Relaxed structures: CaAg2Se2

In CaAg2Se2, every Ag atom was replaced by Na, K, Cu or Au. Each began in the structure of CaAg2Se2, and the atoms and the lattice relaxed within its symmetry.

CaAg2Se2 (P-3m1), relaxed in PBEsol (GPAW):
{"group": "P-3m1", "cell": {"a": 4.292, "c": 6.969}, "sites": [["Ag", "2d", "1/3", "2/3", 0.3835], ["Ca", "1a", 0, 0, 0], ["Se", "2d", "1/3", "2/3", 0.7726]]}

CaNa2Se2 (P-3m1), relaxed in PBEsol (GPAW):
{"group": "P-3m1", "cell": {"a": 4.474, "c": 7.28}, "sites": [["Ca", "1a", 0, 0, 0], ["Na", "2d", "1/3", "2/3", 0.3685], ["Se", "2d", "1/3", "2/3", 0.7827]]}

CaK2Se2 (P-3m1), relaxed in PBEsol (GPAW):
{"group": "P-3m1", "cell": {"a": 4.704, "c": 7.999}, "sites": [["Ca", "1a", 0, 0, 0], ["K", "2d", "1/3", "2/3", 0.3622], ["Se", "2d", "1/3", "2/3", 0.8124]]}

CaCu2Se2 (P-3m1), relaxed in r2SCAN (VASP):
{"group": "P-3m1", "cell": {"a": 4.081, "c": 6.787}, "sites": [["Ca", "1a", 0, 0, 0], ["Cu", "2d", "1/3", "2/3", 0.3766], ["Se", "2d", "1/3", "2/3", 0.7428]]}

CaAu2Se2 (P-3m1), unstable to distortion according to a learned potential, relaxed in PBEsol (GPAW):
{"group": "P-3m1", "cell": {"a": 4.412, "c": 6.978}, "sites": [["Au", "2d", "1/3", "2/3", 0.2793], ["Ca", "1a", 0, 0, 0], ["Se", "2d", "1/3", "2/3", 0.7374]]}

CaNa2Se2 (P-3m1), held on the lattice of CaAg2Se2, relaxed in r2SCAN (VASP):
{"group": "P-3m1", "cell": {"a": 4.336, "c": 7.122}, "sites": [["Ca", "1a", 0, 0, 0], ["Na", "2d", "1/3", "2/3", 0.3744], ["Se", "2d", "1/3", "2/3", 0.7779]]}

CaNa2Se2 (P-3m1), held on the lattice of CaAg2Se2, relaxed in PBEsol (GPAW):
{"group": "P-3m1", "cell": {"a": 4.292, "c": 6.969}, "sites": [["Ca", "1a", 0, 0, 0], ["Na", "2d", "1/3", "2/3", 0.3743], ["Se", "2d", "1/3", "2/3", 0.7819]]}
